Relaxed structures from a DFT study of Ni substituting for Al at the asymmetric 35.4° grain boundary (1 -4 1)/(-11 -4 5) (Σ27) in CsCl-type NiAl

They can include metastable forms and reference structures, such as a clean host or a free molecule. Learned potentials proposed many of the starting structures, and made any amorphous part.

A form of the boundary (Al131Ni147), relaxed in r2SCAN:
278
Lattice="9.498 0 -0.0062 -4.3173 10.99 -0.0018 -0.067 4.637 31.708" pbc="T T T"
Al 0.844 1.836 0.009
Ni 5.592 1.837 0.015
Ni -2.159 5.495 0
Al 2.59 5.495 0
Al 4.316 9.14 -0.007
Ni -2.986 8.113 0.639
Ni 3.026 0.824 0.689
Al 7.766 0.809 0.674
Al -0.013 4.481 0.685
Ni 4.734 4.481 0.694
Al 1.749 8.136 0.66
Ni 2.134 3.484 1.34
Al -0.835 7.1 1.33
Ni 3.896 7.105 1.345
Al 6.881 3.47 1.38
Ni -3.873 10.797 1.36
Al 0.867 10.781 1.357
Al 4.283 2.466 2.048
Ni 1.31 6.097 2.03
Al 6.054 6.088 2.019
Al -1.711 9.766 2.01
Ni -0.471 2.462 2.076
Ni 3.033 9.761 2.054
Al 5.241 8.736 2.633
Ni 6.446 1.438 2.671
Al 1.734 1.455 2.694
Ni -1.301 5.056 2.732
Al 3.438 5.075 2.729
Ni 0.474 8.72 2.678
Ni -2.092 7.677 3.328
Al 0.853 4.097 3.381
Ni 5.589 4.09 3.429
Al 2.603 7.694 3.373
Ni -0.427 11.407 3.394
Al 4.29 11.407 3.375
Ni 4.749 6.697 4.008
Ni -3.032 10.45 4.017
Ni 2.942 3.108 4.147
Al 0.022 6.676 4.074
Al 1.785 10.423 4.106
Al 7.723 2.965 4.195
Ni 0.443 2.073 4.646
Al -0.822 9.336 4.631
Ni 4.002 9.259 4.585
Al 5.076 2.091 4.691
Ni 2.156 5.671 4.829
Al 6.907 5.679 4.762
Ni 1.313 8.305 5.336
Al 6.106 8.293 5.27
Ni -0.461 4.636 5.376
Al 2.531 1.104 5.491
Al 4.336 4.723 5.488
Ni -1.28 7.31 6.031
Ni 0.34 11.049 5.985
Al 4.988 11.156 6.037
Ni 6.373 3.693 6.12
Al 3.502 7.341 6.134
Al 1.532 3.57 6.206
Ni -2.203 9.982 6.407
Ni 2.746 10.11 6.37
Al 6.7 1.417 6.611
Ni 4.015 2.599 6.945
Al 0.907 6.39 6.879
Ni 5.846 6.452 6.865
Ni 8.898 2.512 7.157
Ni 4.956 9.008 7.189
Ni 2.916 5.037 7.343
Al 0.04 8.96 7.297
Al 7.843 4.933 7.441
Al -1.006 11.416 8.139
Ni 1.371 10.945 8.221
Ni -3.402 11.189 8.154
Al 5.141 4.626 8.306
Al 2.664 8.903 8.317
Ni -2.216 8.971 8.436
Ni 0.507 4.646 8.475
Ni -0.937 6.933 8.484
Ni 3.919 6.908 8.514
Al 1.649 2.489 8.712
Ni 6.426 2.579 8.688
Al 3.685 11.47 8.754
Al 6.086 7.208 9.348
Ni 1.325 7.24 9.361
Ni 4.865 9.383 9.52
Ni -0.074 9.488 9.55
Ni 3.87 3.042 9.577
Al 8.575 3.068 9.683
Ni 7.221 5.105 9.748
Al 2.565 5.175 9.675
Al 0.685 11.946 10.212
Ni -4.01 12.02 10.298
Ni 2.219 9.963 10.434
Al -2.455 10.119 10.423
Al -0.088 5.701 10.656
Ni -1.435 7.822 10.707
Al 3.419 7.776 10.667
Ni 4.712 5.63 10.753
Ni 1.186 3.528 10.927
Al 5.93 3.494 10.929
Ni -1.703 12.433 11.045
Ni 2.973 12.456 11.123
Al 0.815 8.282 11.629
Al 4.299 10.385 11.59
Ni 5.604 8.269 11.755
Ni -0.443 10.405 11.761
Ni 2.086 6.107 11.893
Al 6.838 6.135 11.921
Al 3.376 3.908 11.972
Ni 8.126 4.013 12.035
Ni 4.714 1.9 12.417
Al -0.056 1.956 12.385
Al 1.743 10.847 12.66
Ni -3.028 10.893 12.67
Al -1.766 8.744 12.901
Ni 2.988 8.742 12.861
Ni -0.476 6.619 12.989
Al 4.26 6.602 13.021
Al 0.783 4.493 13.182
Ni 5.505 4.473 13.168
Ni 2.113 2.395 13.398
Al 6.858 2.406 13.434
Al -0.906 11.345 13.824
Ni 3.871 11.335 13.812
Ni 0.425 9.223 13.994
Al 5.155 9.229 13.998
Al 1.676 7.093 14.14
Ni 6.403 7.097 14.168
Ni 2.945 4.948 14.286
Al 7.692 4.979 14.312
Al 4.253 2.882 14.599
Ni 8.982 2.889 14.576
Al -3.482 11.798 14.895
Ni 1.292 11.801 14.889
Ni -2.184 9.697 15.144
Al 2.576 9.693 15.137
Al -0.904 7.567 15.278
Ni 3.84 7.572 15.302
Ni 0.351 5.442 15.419
Al 5.1 5.442 15.458
Al 1.667 3.343 15.668
Ni 6.426 3.354 15.674
Ni -1.333 12.26 16.036
Al 3.426 12.271 16.042
Al -0.007 10.171 16.252
Ni 4.742 10.172 16.291
Ni 1.253 8.042 16.408
Al 5.997 8.046 16.432
Al 2.517 5.92 16.573
Ni 7.277 5.917 16.566
Ni 3.801 3.812 16.821
Al 8.575 3.815 16.815
Ni -3.889 12.725 17.134
Al 0.84 12.732 17.111
Al -2.599 10.634 17.398
Ni 2.148 10.665 17.424
Ni -1.31 8.517 17.542
Al 3.417 8.52 17.57
Al -0.062 6.385 17.712
Ni 4.668 6.391 17.716
Ni 1.222 4.279 17.898
Al 5.999 4.269 17.886
Al -1.765 13.207 18.276
Ni 2.98 13.218 18.312
Ni -0.412 11.141 18.542
Al 4.31 11.121 18.528
Al 0.833 9.011 18.689
Ni 5.569 8.995 18.721
Ni 2.104 6.871 18.848
Al 6.859 6.87 18.809
Ni 8.121 4.721 19.04
Al 3.35 4.767 19.05
Ni 0.379 13.714 19.293
Al 5.149 13.657 19.325
Ni -3.033 11.6 19.675
Al 1.717 11.705 19.738
Al -1.745 9.479 19.789
Ni 3.007 9.507 19.817
Ni 5.536 5.208 19.949
Ni -0.511 7.344 19.955
Al 0.794 5.229 20.12
Al 4.278 7.331 20.081
Ni 2.12 3.157 20.587
Ni 6.796 3.18 20.665
Al -0.837 12.119 20.781
Ni 3.907 12.086 20.783
Al 1.674 7.837 21.043
Ni 6.528 7.791 21.003
Ni 0.381 9.984 20.957
Al 5.181 9.912 21.054
Al 7.547 5.494 21.287
Ni 2.874 5.651 21.276
Ni 9.103 3.594 21.412
Al 4.408 3.667 21.498
Al 2.528 10.439 22.035
Ni -2.128 10.509 21.962
Al -3.482 12.545 22.027
Ni 1.223 12.572 22.133
Ni 5.167 6.126 22.16
Ni 0.228 6.231 22.19
Ni 3.768 8.374 22.349
Al -0.993 8.406 22.361
Al 1.408 4.144 22.956
Ni -1.333 13.034 23.022
Al 3.444 13.125 22.998
Ni 1.174 8.706 23.196
Ni 6.03 8.68 23.226
Ni 4.586 10.968 23.235
Ni 7.309 6.642 23.274
Al 2.429 6.71 23.393
Al -0.048 10.987 23.404
Ni 3.722 4.668 23.489
Al 6.099 4.198 23.57
Ni 8.495 4.425 23.556
Al -2.75 10.681 24.269
Al 5.053 6.654 24.413
Ni 2.177 10.576 24.367
Ni 0.137 6.606 24.521
Ni 5.693 13.102 24.547
Ni -0.753 9.161 24.845
Al 4.186 9.224 24.831
Ni 1.078 13.014 24.765
Al -1.607 14.197 25.099
Ni 2.347 5.504 25.34
Ni 7.296 5.631 25.303
Al 3.561 12.044 25.504
Al 1.591 8.273 25.576
Ni -1.28 11.921 25.59
Al 0.105 4.458 25.673
Ni 4.753 4.564 25.725
Ni 6.373 8.304 25.679
Al 0.757 10.891 26.222
Al 2.562 14.51 26.219
Ni 5.554 10.978 26.334
Al -1.013 7.321 26.44
Ni 3.78 7.308 26.374
Al -1.815 9.934 26.948
Ni 2.937 9.943 26.881
Al 0.017 13.523 27.019
Al 5.915 6.277 27.079
Ni 1.091 6.355 27.125
Ni 4.65 13.54 27.064
Al -2.63 12.648 27.515
Al 3.308 5.19 27.604
Al 5.071 8.938 27.636
Ni 2.151 12.506 27.563
Ni 8.125 5.164 27.693
Ni 0.344 8.917 27.702
Al 0.803 4.206 28.335
Ni 5.52 4.207 28.316
Al 2.489 7.92 28.337
Ni -0.496 11.523 28.281
Al 4.24 11.517 28.329
Ni 7.185 7.937 28.382
Ni 4.619 6.894 29.032
Al 1.655 10.539 28.981
Ni 6.394 10.558 28.978
Ni -1.353 14.176 29.038
Al 3.359 14.158 29.016
Al -0.148 6.878 29.077
Ni 5.564 13.152 29.634
Al 6.804 5.848 29.699
Ni 2.06 5.852 29.656
Al -0.961 9.526 29.691
Ni 3.783 9.516 29.68
Al 0.809 13.148 29.662
Al -1.788 12.144 30.33
Al 4.226 4.833 30.353
Ni 8.966 4.817 30.35
Ni 1.197 8.509 30.365
Al 5.928 8.513 30.38
Ni 2.959 12.13 30.37
Al 3.343 7.477 31.049
Ni 0.358 11.133 31.016
Al 5.106 11.133 31.025
Al -2.674 14.804 31.036
Ni 2.067 14.79 31.021
Ni 8.079 7.501 31.071
Ni -0.499 13.777 31.695

A form of the boundary (Al131Ni147), relaxed in r2SCAN:
278
Lattice="9.498 0 -0.0023 -4.3173 10.99 0.0033 0.015 4.6635 31.6709" pbc="T T T"
Al 0.845 1.838 0.013
Ni 5.58 1.839 0.028
Ni -2.159 5.495 0
Al 2.59 5.495 0
Ni -2.977 8.118 0.632
Al 1.745 8.135 0.648
Ni 3.035 0.839 0.701
Al 7.757 0.803 0.677
Al -0.012 4.477 0.679
Ni 4.725 4.477 0.707
Ni 2.145 3.479 1.346
Al -0.83 7.103 1.319
Ni 3.888 7.112 1.343
Ni -3.867 10.791 1.344
Al 6.874 3.469 1.381
Al 0.86 10.778 1.358
Ni 1.303 6.096 2.005
Al 6.052 6.094 2.01
Al -1.698 9.775 2.006
Ni -0.484 2.466 2.079
Al 4.303 2.463 2.128
Ni 3.016 9.753 2.054
Ni 6.452 1.412 2.65
Al 5.247 8.732 2.619
Al 1.72 1.458 2.692
Ni -1.307 5.057 2.723
Al 3.429 5.081 2.736
Ni 0.483 8.722 2.673
Ni -2.082 7.679 3.312
Al 0.853 4.098 3.368
Ni 5.586 4.132 3.398
Al 2.597 7.684 3.371
Ni -0.444 11.423 3.408
Al 4.285 11.4 3.355
Ni 4.754 6.701 4.007
Ni -3.036 10.446 3.995
Ni 2.915 3.097 4.128
Al 0.039 6.674 4.062
Al 1.759 10.475 4.125
Al 7.629 2.957 4.189
Ni 0.395 2.072 4.636
Ni 4.006 9.247 4.552
Al -0.816 9.329 4.613
Ni 5.157 2.109 4.733
Al 6.893 5.695 4.755
Ni 2.174 5.656 4.871
Ni -0.51 4.648 5.304
Ni 1.324 8.283 5.345
Al 6.134 8.316 5.262
Al 2.531 1.112 5.469
Al 4.355 4.664 5.453
Ni -1.243 7.298 6.025
Ni 0.292 11.051 5.978
Al 4.993 11.121 5.991
Al 1.429 3.618 6.138
Al 3.538 7.331 6.098
Ni 6.386 3.738 6.202
Ni 2.76 10.09 6.334
Al 6.784 1.403 6.394
Ni -2.189 10.015 6.386
Al 1.002 6.398 6.932
Ni 5.878 6.49 6.854
Ni 8.898 2.52 7.137
Al 4.37 2.354 7.219
Ni 4.955 8.984 7.182
Al -0.002 9.04 7.26
Ni 2.986 4.716 7.427
Al 7.915 4.963 7.424
Ni 1.389 10.978 8.121
Ni -3.43 11.178 8.079
Al 2.639 8.881 8.273
Al 5.256 4.718 8.383
Ni -2.206 8.924 8.36
Ni -1.06 11.468 8.366
Ni 0.549 4.645 8.509
Ni 3.901 6.845 8.451
Ni -0.866 6.946 8.468
Al 1.697 2.464 8.595
Ni 6.505 2.584 8.627
Al 3.696 11.471 8.678
Al 6.092 7.22 9.339
Ni 1.37 7.233 9.388
Ni 0.001 9.433 9.513
Ni 4.879 9.41 9.485
Ni 3.883 3.065 9.602
Al 8.651 3.053 9.683
Ni 7.323 5.129 9.749
Al 2.605 5.197 9.7
Al 0.774 11.957 10.094
Al -2.422 10.022 10.344
Ni -3.925 11.984 10.261
Ni 2.266 9.983 10.381
Al 3.473 7.784 10.625
Ni 4.776 5.645 10.744
Al -0.022 5.709 10.679
Ni -1.386 7.793 10.681
Ni 1.274 3.528 10.912
Al 6.001 3.511 10.9
Al -1.696 12.494 11.127
Ni 3.028 12.466 11.088
Al 0.859 8.308 11.609
Al 4.337 10.391 11.559
Ni 5.65 8.283 11.72
Ni -0.409 10.459 11.673
Al 6.892 6.147 11.915
Ni 2.129 6.16 11.905
Al 3.441 4.03 12.043
Ni 8.183 4.025 12.033
Ni 4.75 1.943 12.342
Al -0.024 1.969 12.358
Ni -2.978 10.891 12.607
Al 1.776 10.877 12.611
Ni 3.026 8.76 12.826
Al -1.711 8.765 12.857
Ni -0.426 6.646 12.989
Al 4.315 6.629 13.011
Al 0.836 4.523 13.179
Ni 5.581 4.491 13.162
Ni 2.152 2.447 13.414
Al 6.908 2.419 13.417
Ni 3.912 11.339 13.769
Al -0.854 11.364 13.793
Al 5.198 9.236 13.965
Ni 0.465 9.255 13.951
Al 1.721 7.128 14.135
Ni 6.463 7.123 14.143
Ni 2.993 5.001 14.317
Al 7.751 5.002 14.314
Al 4.306 2.907 14.577
Ni 9.039 2.912 14.555
Al -3.436 11.817 14.858
Ni 1.331 11.815 14.864
Ni -2.148 9.716 15.097
Al 2.617 9.705 15.092
Al -0.858 7.599 15.261
Ni 3.891 7.586 15.278
Ni 0.405 5.48 15.425
Al 5.165 5.469 15.449
Al 1.71 3.376 15.679
Ni 6.476 3.371 15.663
Ni -1.288 12.29 16.007
Al 3.478 12.284 15.991
Al 0.023 10.191 16.221
Ni 4.783 10.18 16.245
Ni 1.297 8.074 16.392
Al 6.046 8.061 16.409
Ni 7.336 5.944 16.573
Al 2.571 5.955 16.578
Ni 3.857 3.845 16.806
Al 8.624 3.843 16.811
Ni -3.851 12.748 17.115
Al 0.882 12.753 17.093
Al -2.563 10.658 17.356
Ni 2.195 10.659 17.353
Ni -1.275 8.537 17.527
Al 3.467 8.532 17.535
Al -0.01 6.424 17.705
Ni 4.723 6.405 17.719
Ni 1.276 4.321 17.901
Al 6.042 4.296 17.877
Al -1.72 13.241 18.253
Ni 3.036 13.213 18.256
Al 4.352 11.137 18.491
Ni -0.393 11.169 18.508
Al 0.873 9.031 18.659
Ni 5.614 9.015 18.68
Ni 2.162 6.9 18.843
Al 6.899 6.895 18.813
Al 3.412 4.783 19.059
Ni 8.167 4.769 19.063
Ni 0.438 13.717 19.328
Al 5.212 13.691 19.312
Ni -2.995 11.635 19.637
Al 1.747 11.63 19.627
Al -1.704 9.513 19.755
Ni 3.059 9.5 19.765
Ni -0.462 7.377 19.95
Ni 5.597 5.201 19.997
Al 0.851 5.269 20.111
Al 4.33 7.352 20.061
Al 6.884 3.166 20.543
Ni 2.16 3.194 20.582
Al -0.813 12.149 20.77
Ni 3.914 12.132 20.758
Ni 0.412 10.015 20.926
Al 1.715 7.876 21.045
Ni 6.574 7.867 20.989
Al 5.21 9.951 20.991
Al 7.61 5.638 21.326
Ni 2.922 5.677 21.289
Ni 9.113 3.676 21.409
Al 4.414 3.703 21.576
Ni -2.135 10.531 21.921
Al 2.583 10.463 21.97
Al -3.463 12.607 21.987
Ni 1.305 12.595 22.068
Ni 5.187 6.227 22.157
Ni 0.309 6.25 22.185
Al -0.904 8.44 22.331
Ni 3.818 8.427 22.282
Al 1.492 4.189 22.992
Ni -1.317 13.076 23.043
Al 3.492 13.196 23.075
Ni 6.054 8.714 23.202
Ni 1.287 8.816 23.219
Ni 4.639 11.015 23.161
Ni 6.248 4.192 23.304
Ni 7.394 6.736 23.31
Al -0.068 10.942 23.287
Al 2.549 6.779 23.397
Ni 3.799 4.682 23.549
Ni 8.618 4.482 23.591
Al -2.727 10.697 24.246
Ni 2.202 10.944 24.243
Al 5.19 6.62 24.41
Ni 0.233 6.677 24.488
Ni -3.71 13.14 24.533
Al 0.818 13.306 24.451
Al 4.186 9.262 24.738
Ni -0.69 9.17 24.816
Ni 2.429 5.57 25.336
Ni 7.377 5.645 25.284
Al -1.596 14.257 25.276
Ni -1.198 11.922 25.468
Al 3.759 12.043 25.532
Al 1.65 8.329 25.572
Ni 6.431 8.362 25.645
Al 0.195 4.539 25.679
Ni 4.896 4.609 25.692
Al 0.833 10.996 26.217
Al 2.657 14.548 26.201
Ni 3.864 7.377 26.325
Al -0.946 7.344 26.408
Ni 5.698 11.012 26.366
Ni 3.014 10.004 26.798
Al -1.705 9.965 26.915
Ni 0.031 13.551 26.937
Ni 4.793 13.588 27.034
Al 6.004 6.331 27.057
Ni 1.182 6.413 27.118
Al 3.429 5.185 27.545
Ni 2.273 12.563 27.542
Al -2.441 12.703 27.481
Al 5.149 8.986 27.608
Ni 8.224 5.214 27.675
Ni 0.434 8.959 27.663
Ni 5.632 4.237 28.262
Al 0.903 4.26 28.315
Al 2.592 7.976 28.299
Ni -0.398 11.528 28.272
Al 4.335 11.563 28.302
Ni 7.27 7.981 28.358
Al 1.759 10.579 28.934
Ni 6.495 10.603 28.947
Ni 4.705 6.938 28.997
Ni -1.264 14.248 29.02
Al 3.468 14.202 28.978
Al -0.059 6.928 29.051
Al 0.885 13.197 29.542
Ni 2.172 5.907 29.616
Ni 5.672 13.194 29.591
Al 6.886 5.885 29.664
Al -0.864 9.566 29.66
Ni 3.885 9.564 29.665
Al 4.328 4.882 30.312
Ni 9.055 4.869 30.326
Ni 1.3 8.548 30.327
Al -1.686 12.191 30.289
Ni 3.043 12.181 30.324
Al 6.018 8.557 30.351
Al 3.443 7.525 31.022
Ni 8.165 7.542 31.038
Ni 0.463 11.183 30.963
Al 5.2 11.183 30.991
Ni 2.153 14.821 30.969
Al -2.569 14.857 30.993
Ni -0.392 13.821 31.642
Al 4.343 13.822 31.657

A form of the boundary (Al131Ni147), relaxed in r2SCAN:
278
Lattice="9.498 0 0.0004 -4.3173 10.99 -0.0028 -0.1835 4.8412 31.7068" pbc="T T T"
Al 0.843 1.837 0.019
Ni 5.586 1.852 0.025
Ni -2.159 5.495 0
Al 2.59 5.495 0
Ni -2.986 8.109 0.637
Al 1.746 8.138 0.649
Ni 3.03 0.825 0.692
Al 7.76 0.816 0.678
Al -0.021 4.487 0.701
Ni 4.743 4.475 0.69
Ni 2.136 3.475 1.34
Al -0.841 7.103 1.343
Ni 3.902 7.109 1.317
Ni -3.872 10.773 1.338
Al 0.865 10.787 1.349
Al 6.88 3.485 1.389
Ni 1.3 6.106 2.022
Al 6.06 6.09 2.017
Al -1.704 9.756 2.009
Ni 3.026 9.77 2.043
Ni -0.491 2.474 2.084
Al 4.313 2.453 2.109
Al 5.231 8.727 2.635
Al 1.711 1.433 2.67
Ni 6.47 1.441 2.654
Al 3.434 5.078 2.699
Ni 0.481 8.743 2.67
Ni -1.317 5.068 2.771
Ni -2.1 7.69 3.348
Al 2.615 7.697 3.334
Al 0.836 4.112 3.376
Ni 5.597 4.135 3.437
Ni -0.455 11.375 3.378
Al 4.301 11.399 3.352
Ni 2.901 3.085 4.033
Ni 4.74 6.681 3.973
Ni -3.034 10.415 3.992
Al 0.05 6.707 4.078
Al 1.773 10.511 4.103
Al 7.657 2.956 4.235
Ni 0.424 2.078 4.615
Ni 3.981 9.248 4.593
Ni 5.113 2.071 4.676
Al -0.766 9.3 4.688
Ni 2.183 5.686 4.807
Al 6.875 5.719 4.828
Al 6.092 8.264 5.31
Ni 1.458 8.355 5.294
Al 2.604 1.157 5.425
Al 4.234 4.56 5.444
Ni -0.47 4.689 5.378
Ni -1.237 7.315 6.036
Ni 0.307 11.019 5.965
Al 4.995 11.182 5.989
Al 1.515 3.59 6.118
Ni 6.28 3.757 6.1
Al 3.617 7.257 6.109
Ni -2.253 10.036 6.335
Ni 2.755 10.242 6.346
Al 6.539 1.507 6.506
Al 1.028 6.524 6.847
Ni -0.563 2.504 7.136
Ni 4.05 2.553 7.084
Ni 6.108 6.603 7.179
Ni 4.869 9.059 7.166
Ni 0.154 8.942 7.276
Al 7.805 4.722 7.439
Ni 2.862 4.974 7.366
Al -1.037 11.28 8.041
Ni -3.433 11.269 8.105
Al 2.496 8.894 8.186
Ni 1.335 11.01 8.163
Al 5.089 4.69 8.293
Ni -2.304 9.002 8.348
Ni 0.441 4.804 8.486
Ni 3.869 6.942 8.485
Al -0.998 7.076 8.462
Al 1.681 2.589 8.61
Ni 6.405 2.639 8.656
Al 3.64 11.549 8.659
Ni 1.235 7.286 9.39
Al 5.937 7.382 9.506
Ni 4.75 9.499 9.469
Ni -0.119 9.56 9.513
Ni 3.814 3.146 9.739
Al 8.565 3.149 9.677
Al 2.522 5.268 9.688
Ni 7.216 5.278 9.676
Al 0.715 12.029 10.138
Ni -4.013 12.089 10.255
Ni 2.198 10.035 10.352
Al -2.561 10.073 10.384
Al 3.369 7.872 10.635
Al -0.099 5.743 10.745
Ni -1.442 7.858 10.689
Ni 4.664 5.705 10.76
Ni 1.189 3.607 10.911
Al 5.934 3.611 10.913
Ni 2.962 12.549 11.105
Al -1.804 12.571 11.201
Al 0.771 8.409 11.618
Al 4.252 10.477 11.559
Ni -0.533 10.532 11.695
Ni 5.543 8.373 11.771
Al 6.795 6.223 11.925
Ni 2.04 6.251 11.899
Ni 8.091 4.108 12.028
Al 3.341 4.111 12.069
Ni 4.662 2.03 12.351
Al -0.11 2.057 12.371
Al 1.681 10.954 12.604
Ni -3.087 10.973 12.653
Ni 2.931 8.845 12.833
Al -1.815 8.849 12.89
Ni -0.521 6.744 12.999
Al 4.217 6.707 13.03
Al 0.746 4.61 13.195
Ni 5.483 4.573 13.186
Al 6.818 2.506 13.427
Ni 2.046 2.535 13.469
Al -0.951 11.448 13.814
Ni 3.82 11.425 13.765
Ni 0.371 9.34 13.954
Al 5.094 9.317 13.997
Al 1.628 7.212 14.145
Ni 6.367 7.2 14.162
Ni 2.896 5.083 14.337
Al 7.661 5.084 14.319
Al 4.213 2.991 14.602
Ni 8.953 2.994 14.578
Al -3.538 11.897 14.887
Ni 1.236 11.9 14.86
Ni -2.247 9.8 15.135
Al 2.522 9.79 15.102
Al -0.95 7.685 15.28
Ni 3.79 7.662 15.305
Ni 0.317 5.563 15.438
Al 5.067 5.548 15.476
Al 1.618 3.466 15.716
Ni 6.39 3.45 15.676
Ni -1.392 12.373 16.031
Al 3.38 12.358 15.992
Al -0.069 10.276 16.232
Ni 4.681 10.26 16.27
Al 5.949 8.138 16.428
Ni 1.209 8.161 16.402
Al 2.476 6.033 16.606
Ni 7.246 6.024 16.573
Ni 3.762 3.923 16.848
Al 8.536 3.927 16.821
Ni -3.955 12.829 17.13
Al 0.786 12.833 17.106
Al -2.662 10.739 17.389
Ni 2.102 10.741 17.371
Ni -1.368 8.624 17.546
Al 3.371 8.611 17.562
Al -0.096 6.506 17.71
Ni 4.627 6.484 17.754
Ni 1.179 4.399 17.943
Al 5.95 4.375 17.893
Ni 2.952 13.288 18.239
Al -1.82 13.318 18.281
Al 4.252 11.214 18.513
Ni -0.484 11.25 18.522
Al 0.782 9.116 18.678
Ni 5.519 9.079 18.709
Al 6.814 6.974 18.818
Ni 2.067 6.979 18.875
Al 3.317 4.87 19.104
Ni 8.085 4.851 19.055
Al 5.108 13.766 19.337
Ni 0.337 13.793 19.357
Al 1.658 11.713 19.639
Ni -3.092 11.715 19.68
Al -1.796 9.601 19.783
Ni 2.959 9.573 19.809
Ni -0.544 7.451 19.937
Ni 5.532 5.291 20.013
Al 0.747 5.347 20.149
Al 4.228 7.414 20.09
Al 6.803 3.253 20.507
Ni 2.036 3.274 20.603
Al -0.935 12.212 20.795
Ni 3.809 12.217 20.797
Ni 0.335 10.118 20.948
Ni 6.441 7.965 21.019
Al 5.097 10.081 20.963
Al 1.629 7.951 21.073
Al 7.559 5.751 21.324
Ni 2.801 5.788 21.356
Ni 9.011 3.734 21.453
Al 4.283 3.795 21.57
Ni -2.218 10.545 22.032
Al 2.476 10.556 22.02
Al -3.567 12.675 22.031
Ni 1.185 12.677 21.969
Ni 0.249 6.325 22.239
Ni 5.118 6.263 22.195
Al -0.939 8.441 22.202
Ni 3.764 8.537 22.318
Al 1.359 4.274 23.049
Ni -1.406 13.184 23.052
Al 3.317 13.234 23.098
Al 5.996 8.747 23.246
Ni 1.13 8.881 23.223
Ni 4.558 11.019 23.222
Ni 7.302 6.822 23.36
Al -0.091 11.134 23.415
Ni 3.663 4.814 23.545
Al 2.503 6.929 23.522
Ni 8.432 4.555 23.603
Al 6.035 4.544 23.667
Ni 2.136 10.85 24.342
Al -2.807 11.101 24.269
Ni 4.845 6.882 24.432
Ni 0.13 6.764 24.542
Ni -1.11 9.221 24.529
Ni 0.949 13.27 24.624
Ni 5.561 13.319 24.572
Al 3.971 9.3 24.861
Al -1.54 14.317 25.202
Ni 2.244 5.581 25.362
Ni 7.251 5.787 25.372
Al 1.381 8.566 25.599
Ni -1.282 12.066 25.608
Al 3.484 12.233 25.59
Al 0.003 4.641 25.719
Ni 4.692 4.804 25.743
Ni 6.236 8.508 25.672
Ni 5.468 11.134 26.33
Al 0.764 11.264 26.264
Al 2.395 14.667 26.283
Ni 3.54 7.468 26.414
Al -1.094 7.559 26.398
Al -1.877 10.104 26.88
Ni 2.815 10.138 26.901
Al 5.764 6.523 27.02
Ni -0.115 13.752 27.032
Ni 1.017 6.575 27.115
Ni 4.575 13.745 27.093
Al -2.658 12.867 27.473
Al 3.225 5.312 27.605
Al 4.948 9.116 27.63
Ni 8.032 5.408 27.716
Ni 0.258 9.142 27.735
Ni 2.097 12.739 27.675
Ni 5.453 4.449 28.33
Ni -0.599 11.688 28.27
Al 4.163 11.712 28.332
Al 0.697 4.425 28.356
Al 2.383 8.126 28.374
Ni 7.098 8.133 28.36
Ni 6.315 10.755 28.937
Ni 4.518 7.08 29.038
Al 1.564 10.745 29.009
Al 3.287 14.39 29.038
Al -0.232 7.096 29.073
Ni -1.471 14.383 29.054
Ni 5.489 13.35 29.624
Al 0.686 13.37 29.599
Ni 1.973 6.053 29.664
Al 6.702 6.067 29.699
Al -1.062 9.733 29.691
Ni 3.698 9.718 29.686
Al -1.882 12.339 30.319
Al 4.133 5.037 30.359
Ni 8.871 5.05 30.37
Ni 1.097 8.714 30.391
Al 5.839 8.72 30.365
Ni 2.862 12.348 30.368
Ni 0.255 11.348 31.018
Al 5.02 11.336 31.007
Al -2.761 15.007 31.03
Ni 1.968 14.999 31.015
Al 3.252 7.686 31.059
Ni 7.984 7.714 31.071
Ni -0.587 13.972 31.683
Al 4.155 13.986 31.689
